Relaxed structures from a DFT study of an interstitial N2 molecule in amorphous In-Ga-Zn oxide (In:Ga:Zn = 2:1:1)

They can include metastable forms and reference structures, such as a clean host or a free molecule. Learned potentials proposed many of the starting structures, and made any amorphous part.

A periodic cell (Ga18In36N2O99Zn18), relaxed in r2SCAN:
173
Lattice="12.999 0 0 0 12.999 0 0 0 12.999" pbc="T T T"
Zn 0.817 1.065 0.069
In 7.467 9.236 0.12
In 6.579 0.458 0.212
O 1.394 2.869 0.238
In 10.309 4.547 0.185
O 7.746 7.196 0.151
O 9.558 9.451 0.379
O 7.861 11.776 0.441
O 0.668 10.244 0.464
In 3.458 2.478 0.675
In 0.542 4.671 0.716
O 10.805 12.242 0.777
In 10.517 1.271 0.915
O 8.434 4.784 0.898
In 2.334 11.662 0.876
In 6.493 3.647 0.953
In 0.038 8.17 1.068
O 4.511 4.315 1.167
O 5.351 1.635 1.377
O 11.708 3.254 1.356
O 12.162 6.184 1.361
O 0.669 12.818 1.643
O 8.467 1.021 1.746
Zn 3.767 8.052 1.699
Zn 5.479 10.771 1.746
Ga 8.074 6.396 1.758
O 1.9 7.703 1.879
In 12.249 11.207 1.855
O 3.838 11.848 2.22
Ga 8.296 12.158 2.232
O 11.789 9.188 2.346
O 7.525 9.011 2.39
In 9.678 9.104 2.419
O 1.577 4.795 2.657
O 9.572 6.883 2.738
O 2.949 1.931 2.78
O 6.556 12.008 2.834
O 7.21 3.761 2.947
O 6.593 6.454 2.88
O 4.766 9.191 2.864
O 10.987 1.206 2.997
Zn 4.723 0.703 3.053
Ga 11.864 2.8 3.147
O 9.578 11.217 3.134
Zn 1.403 0.688 3.174
In 11.456 6.068 3.29
Ga 1.812 6.547 3.308
Ga 6.249 8.248 3.515
In 8.106 2.02 3.574
Ga 2.101 3.344 3.654
Zn 3.699 10.849 3.885
O 0.467 2.362 3.977
O 11.107 4.181 3.996
O 12.449 11.32 4.005
O 0.202 6.861 4.104
Ga 6.805 5.082 4.152
O 6.184 1.435 4.323
O 3.273 6.851 4.318
In 10.773 12.717 4.441
O 9.844 8.889 4.553
O 8.622 0.178 4.671
O 1.898 12.743 4.69
O 2.554 9.716 4.838
O 4.478 12.39 4.817
Zn 9.243 7.165 4.892
Zn 11.544 9.764 4.911
In 6.53 12.39 5.037
Zn 8.899 10.524 5.061
O 9.072 2.828 5.26
O 2.703 3.77 5.292
O 5.503 4.513 5.28
O 8.101 5.764 5.324
O 5.846 7.821 5.251
Zn 3.779 5.362 5.403
O 11.005 6.356 5.514
O 7.098 10.408 5.464
In 1.084 11.02 5.497
Zn 5.516 2.639 5.657
Zn 0.039 1.957 5.915
Ga 12.738 7.071 5.874
In 3.777 8.33 5.864
O 10.456 11.217 5.949
Ga 3.19 0.147 5.989
In 10.289 4.363 5.97
O 11.673 0.628 6.113
O 12.838 8.907 6.053
In 8.467 1.313 6.506
Zn 6.806 6.701 6.591
O 4.259 1.519 6.743
O 1.541 1.324 6.915
Zn 2.71 2.822 6.983
O 11.995 3.373 7.023
O 0.708 6.17 7.097
O 3.825 6.459 7.094
Ga 6.653 9.704 7.097
O 2.657 11.8 7.139
O 7.027 12.843 7.104
O 6.869 2.522 7.213
O 4.854 9.614 7.17
N 10.083 8.648 7.298
O 0.017 11.368 7.31
Ga 11.283 12.17 7.381
O 7.535 8.174 7.637
O 9.196 4.484 7.748
N 10.819 7.917 7.654
O 2.328 8.856 7.784
Zn 0.474 9.485 7.838
O 9.794 0.56 7.88
O 6.41 5.457 8.018
Zn 11.27 1.915 8.148
Ga 7.457 3.986 8.102
In 5.652 0.982 8.402
O 2.55 4.151 8.374
In 0.066 4.688 8.432
In 4.533 4.868 8.484
In 2.27 6.901 8.456
In 3.56 10.465 8.549
In 1.268 12.869 8.455
O 7.286 10.537 8.714
O 10.365 11.052 8.729
In 8.545 12.205 8.858
O 12.211 0.303 9.013
O 11.268 5.463 9.235
O 5.017 2.905 9.269
O 4.744 12.147 9.262
Ga 9.715 4.497 9.564
In 8.241 8.748 9.558
O 12.854 9.157 9.589
O 7.279 0.569 9.823
O 2.498 1.003 9.764
O 10.451 2.738 9.765
O 0.481 3.177 9.82
O 0.868 6.244 9.829
O 1.927 11.317 9.84
O 7.913 3.696 9.902
Ga 11.224 9.889 9.851
O 3.945 6.218 10.019
Zn 5.303 7.528 10.002
In 2.538 2.985 10.181
O 10.185 8.433 10.285
O 4.847 9.423 10.256
O 7.104 7.298 10.473
In 6.162 11.157 10.598
Ga 11.557 12.822 10.67
In 8.648 1.877 10.836
In 11.443 6.751 10.809
O 9.702 12.905 10.922
Zn 5.867 3.255 10.967
In 3.416 12.616 11
O 2.396 8.446 11.132
In 12.002 2.909 11.196
O 7.994 10.216 11.188
O 11.744 11.048 11.248
O 9.465 5.561 11.251
In 0.976 10.015 11.258
Ga 1.449 6.922 11.421
O 3.867 3.387 11.694
Ga 7.683 6.043 11.699
O 5.351 12.588 11.847
O 12.28 0.978 11.933
O 12.037 4.83 12.033
O 6.221 4.951 12.006
O 12.835 7.775 12.011
Ga 4.035 9.153 11.98
O 3.028 10.742 12.17
O 7.048 2.286 12.273
In 9.645 11.232 12.326
O 10.004 2.577 12.381
In 4.129 5.484 12.438
O 2.015 5.674 12.579
O 2.685 0.505 12.803
O 4.344 7.545 12.94
O 5.548 9.967 12.969

A periodic cell (Ga18In36N2O99Zn18), relaxed in HSE06:
173
Lattice="12.999 0 0 0 12.999 0 0 0 12.999" pbc="T T T"
Zn 0.815 1.068 0.073
In 7.45 9.231 0.123
In 6.549 0.469 0.181
In 10.256 4.453 0.183
O 7.755 7.203 0.152
O 1.377 2.87 0.32
O 9.512 9.49 0.383
O 0.686 10.252 0.427
O 7.864 11.853 0.44
In 3.447 2.486 0.67
In 0.55 4.69 0.714
In 2.348 11.675 0.848
O 10.829 12.253 0.761
O 8.412 4.789 0.9
In 10.492 1.259 0.961
In 6.479 3.652 0.958
In 0.061 8.176 1.042
O 4.506 4.311 1.128
O 5.344 1.634 1.357
O 11.644 3.228 1.375
O 12.231 6.199 1.387
O 0.696 12.801 1.64
Zn 3.77 8.042 1.683
O 8.487 1.046 1.802
Ga 8.084 6.409 1.758
Zn 5.468 10.763 1.768
In 12.268 11.215 1.836
O 1.901 7.721 1.889
O 3.819 11.833 2.217
Ga 8.276 12.186 2.244
O 11.783 9.213 2.254
O 7.537 8.988 2.395
In 9.688 9.117 2.406
O 1.587 4.809 2.66
O 9.6 6.877 2.717
O 2.959 1.942 2.777
O 6.547 12.008 2.845
O 7.202 3.761 2.945
O 6.599 6.452 2.871
O 4.766 9.175 2.862
Zn 4.732 0.705 3.046
O 11.047 1.162 3.009
O 9.557 11.226 3.124
Zn 1.421 0.695 3.171
Ga 11.867 2.78 3.155
In 11.472 6.041 3.276
Ga 1.798 6.561 3.312
Ga 6.245 8.237 3.508
In 8.086 2.034 3.602
Ga 2.103 3.352 3.644
Zn 3.688 10.858 3.891
O 0.478 2.366 3.974
O 11.131 4.169 4.004
O 12.445 11.297 3.997
Ga 6.801 5.088 4.147
O 0.187 6.864 4.105
O 6.182 1.433 4.327
O 3.242 6.863 4.344
In 10.769 12.7 4.444
O 9.858 8.888 4.525
O 8.62 0.183 4.678
O 1.91 12.745 4.691
O 4.485 12.39 4.819
Zn 9.271 7.147 4.857
O 2.556 9.733 4.872
Zn 11.538 9.768 4.955
Zn 8.897 10.512 5.031
In 6.529 12.397 5.046
O 5.843 7.835 5.245
O 9.086 2.821 5.266
O 2.711 3.77 5.277
O 5.498 4.508 5.257
O 8.081 5.791 5.311
Zn 3.781 5.367 5.399
O 11.004 6.328 5.509
O 7.109 10.435 5.496
In 1.08 11.038 5.483
Zn 5.522 2.641 5.664
Zn 0.039 1.945 5.916
Ga 12.727 7.053 5.872
In 3.789 8.337 5.864
O 10.448 11.217 5.948
Ga 3.202 0.142 5.992
In 10.313 4.341 5.972
O 11.673 0.615 6.106
O 12.814 8.878 6.083
In 8.473 1.304 6.505
Zn 6.816 6.722 6.598
O 4.268 1.511 6.746
O 1.541 1.324 6.918
Zn 2.715 2.82 6.96
O 11.994 3.372 7.044
O 0.695 6.14 7.087
O 3.847 6.461 7.095
Ga 6.651 9.727 7.116
O 2.657 11.81 7.144
O 7.024 12.859 7.1
O 6.894 2.525 7.204
O 4.854 9.619 7.177
N 10.07 8.599 7.302
O 0.026 11.364 7.288
Ga 11.29 12.162 7.375
O 9.22 4.484 7.745
N 10.772 7.855 7.676
O 7.508 8.196 7.673
O 2.339 8.847 7.804
Zn 0.487 9.483 7.841
O 9.794 0.558 7.872
O 6.421 5.441 8.001
Ga 7.479 3.984 8.094
Zn 11.274 1.902 8.158
In 5.672 0.986 8.395
O 2.607 4.135 8.364
In 2.281 6.877 8.404
In 1.272 12.871 8.447
In 0.034 4.714 8.456
In 4.56 4.869 8.506
In 3.558 10.476 8.535
O 7.298 10.562 8.726
O 10.369 11.048 8.722
In 8.566 12.215 8.871
O 12.215 0.281 9.003
O 5.058 2.9 9.267
O 11.267 5.474 9.305
O 4.745 12.154 9.251
Ga 9.722 4.481 9.562
In 8.227 8.768 9.579
O 12.863 9.204 9.603
O 7.294 0.578 9.811
O 2.482 1.005 9.766
O 10.467 2.735 9.78
O 0.492 3.221 9.832
O 0.932 6.23 9.787
O 1.941 11.329 9.83
O 7.945 3.688 9.889
Ga 11.221 9.894 9.861
O 3.979 6.209 10.029
Zn 5.31 7.541 10.004
In 2.542 2.983 10.147
O 10.167 8.447 10.287
O 4.841 9.428 10.264
O 7.112 7.305 10.479
In 6.15 11.158 10.577
Ga 11.555 12.82 10.666
In 8.645 1.871 10.833
In 11.328 6.74 10.899
O 9.699 12.901 10.905
Zn 5.852 3.25 10.982
In 3.418 12.628 10.984
In 12.016 2.905 11.193
O 2.368 8.455 11.19
In 0.996 10.041 11.242
O 7.964 10.228 11.203
O 9.444 5.55 11.273
O 11.713 11.055 11.255
Ga 1.418 6.92 11.391
O 3.835 3.384 11.679
Ga 7.664 6.048 11.708
O 5.35 12.585 11.819
O 12.321 0.983 11.884
O 6.212 4.951 12.002
O 12.793 7.717 12.004
Ga 4.029 9.158 11.982
O 11.992 4.789 12.081
O 3.046 10.764 12.153
O 7.047 2.29 12.277
In 9.627 11.258 12.336
O 9.989 2.511 12.385
In 4.112 5.485 12.409
O 2.002 5.68 12.556
O 2.687 0.517 12.786
O 4.343 7.54 12.924
O 5.545 9.958 12.994
